Relaxed crystal structures

Pb3ZrS2 (P-3m1), relaxed in r2SCAN:
{"group": "P-3m1", "cell": {"a": 3.591, "c": 14.758}, "sites": [["Zr", "1a", 0, 0, 0], ["S", "2d", "1/3", "2/3", 0.1025], ["Pb", "2d", "1/3", "2/3", 0.3127], ["Pb", "1b", 0, 0, 0.5]]}

Pb3ZrS2 (P-3m1), relaxed in r2SCAN:
{"group": "P-3m1", "cell": {"a": 3.601, "c": 14.349}, "sites": [["Zr", "1a", 0, 0, 0], ["S", "2d", "1/3", "2/3", 0.1054], ["Pb", "2d", "2/3", "1/3", 0.3129], ["Pb", "1b", 0, 0, 0.5]]}

Na5Zr2S3 (P-6m2), relaxed in r2SCAN:
{"group": "P-6m2", "cell": {"a": 3.57, "c": 23.175}, "sites": [["S", "1c", "1/3", "2/3", 0], ["Zr", "2g", 0, 0, 0.0734], ["S", "2h", "1/3", "2/3", 0.1428], ["Na", "2g", 0, 0, 0.2236], ["Na", "2i", "2/3", "1/3", 0.3642], ["Na", "1b", 0, 0, 0.5]]}

Zr2Pb15S3 (P-6m2), relaxed in r2SCAN:
{"group": "P-6m2", "cell": {"a": 3.517, "c": 53.104}, "sites": [["S", "1c", "1/3", "2/3", 0], ["Zr", "2g", 0, 0, 0.0326], ["S", "2h", "1/3", "2/3", 0.0621], ["Pb", "2h", "1/3", "2/3", 0.1162], ["Pb", "2i", "2/3", "1/3", 0.1733], ["Pb", "2g", 0, 0, 0.2263], ["Pb", "2h", "1/3", "2/3", 0.2812], ["Pb", "2i", "2/3", "1/3", 0.3358], ["Pb", "2g", 0, 0, 0.391], ["Pb", "2h", "1/3", "2/3", 0.445], ["Pb", "1f", "2/3", "1/3", 0.5]]}

ZrPb8S (P3m1), relaxed in r2SCAN:
{"group": "P3m1", "cell": {"a": 3.502, "c": 54.206}, "sites": [["S", "1b", "1/3", "2/3", 0], ["Zr", "1a", 0, 0, 0.0289], ["S", "1b", "1/3", "2/3", 0.0615], ["Zr", "1a", 0, 0, 0.0922], ["Pb", "1b", "1/3", "2/3", 0.1384], ["Pb", "1c", "2/3", "1/3", 0.1933], ["Pb", "1a", 0, 0, 0.2468], ["Pb", "1b", "1/3", "2/3", 0.3001], ["Pb", "1c", "2/3", "1/3", 0.3545], ["Pb", "1a", 0, 0, 0.4077], ["Pb", "1b", "1/3", "2/3", 0.4619], ["Pb", "1c", "2/3", "1/3", 0.5154], ["Pb", "1a", 0, 0, 0.5694], ["Pb", "1b", "1/3", "2/3", 0.6232], ["Pb", "1c", "2/3", "1/3", 0.6767], ["Pb", "1a", 0, 0, 0.731], ["Pb", "1b", "1/3", "2/3", 0.7843], ["Pb", "1c", "2/3", "1/3", 0.8388], ["Pb", "1a", 0, 0, 0.8908], ["Pb", "1b", "1/3", "2/3", 0.947]]}

Pb3Zr2S3 (P-6m2), no spin, relaxed in r2SCAN:
{"group": "P-6m2", "cell": {"a": 3.499, "c": 18.345}, "sites": [["S", "1c", "1/3", "2/3", 0], ["Zr", "2g", 0, 0, 0.0956], ["S", "2h", "1/3", "2/3", 0.181], ["Pb", "2h", "1/3", "2/3", 0.3357], ["Pb", "1f", "2/3", "1/3", 0.5]]}
